Relaxed crystal structures

TiMoAl6 (P4/mmm), relaxed in r2SCAN:
{"group": "P4/mmm", "cell": {"a": 3.795, "c": 8.414}, "sites": [["Ti", "1a", 0, 0, 0], ["Mo", "1d", 0.5, 0.5, 0.5], ["Al", "1b", 0, 0, 0.5], ["Al", "1c", 0.5, 0.5, 0], ["Al", "4i", 0, 0.5, 0.2482]]}

ZrWAl6 (P4/mmm), relaxed in r2SCAN:
{"group": "P4/mmm", "cell": {"a": 3.861, "c": 8.582}, "sites": [["Zr", "1a", 0, 0, 0], ["W", "1d", 0.5, 0.5, 0.5], ["Al", "1b", 0, 0, 0.5], ["Al", "1c", 0.5, 0.5, 0], ["Al", "4i", 0, 0.5, 0.2573]]}

PtBe4Al (F-43m), relaxed in r2SCAN:
{"group": "F-43m", "cell": {"a": 6.186}, "sites": [["Pt", "4a", 0, 0, 0], ["Be", "16e", 0.6258, 0.6258, 0.6258], ["Al", "4c", 0.25, 0.25, 0.25]]}

PtBe5 (F-43m), relaxed in r2SCAN:
{"group": "F-43m", "cell": {"a": 5.961}, "sites": [["Pt", "4a", 0, 0, 0], ["Be", "16e", 0.6245, 0.6245, 0.6245], ["Be", "4c", 0.25, 0.25, 0.25]]}

MgPtBe4 (F-43m), relaxed in r2SCAN:
{"group": "F-43m", "cell": {"a": 6.247}, "sites": [["Pt", "4a", 0, 0, 0], ["Be", "16e", 0.6258, 0.6258, 0.6258], ["Mg", "4c", 0.25, 0.25, 0.25]]}

IrBe4Al (F-43m), relaxed in r2SCAN:
{"group": "F-43m", "cell": {"a": 6.092}, "sites": [["Ir", "4a", 0, 0, 0], ["Be", "16e", 0.6251, 0.6251, 0.6251], ["Al", "4c", 0.25, 0.25, 0.25]]}

ZrWAl6 (C2/m), relaxed in r2SCAN:
{"group": "C2/m", "cell": {"a": 9.407, "b": 3.849, "c": 7.722, "beta": 114}, "sites": [["Zr", "2a", 0, 0, 0], ["W", "2c", 0, 0, 0.5], ["Al", "4i", 0.4946, 0, 0.2555], ["Al", "4i", 0.7513, 0, 0.1309], ["Al", "4i", 0.2494, 0, 0.3779]]}

TiAl (P4/mmm), relaxed in PBEsol:
{"group": "P4/mmm", "cell": {"a": 2.796, "c": 4.036}, "sites": [["Ti", "1a", 0, 0, 0], ["Al", "1d", 0.5, 0.5, 0.5]]}
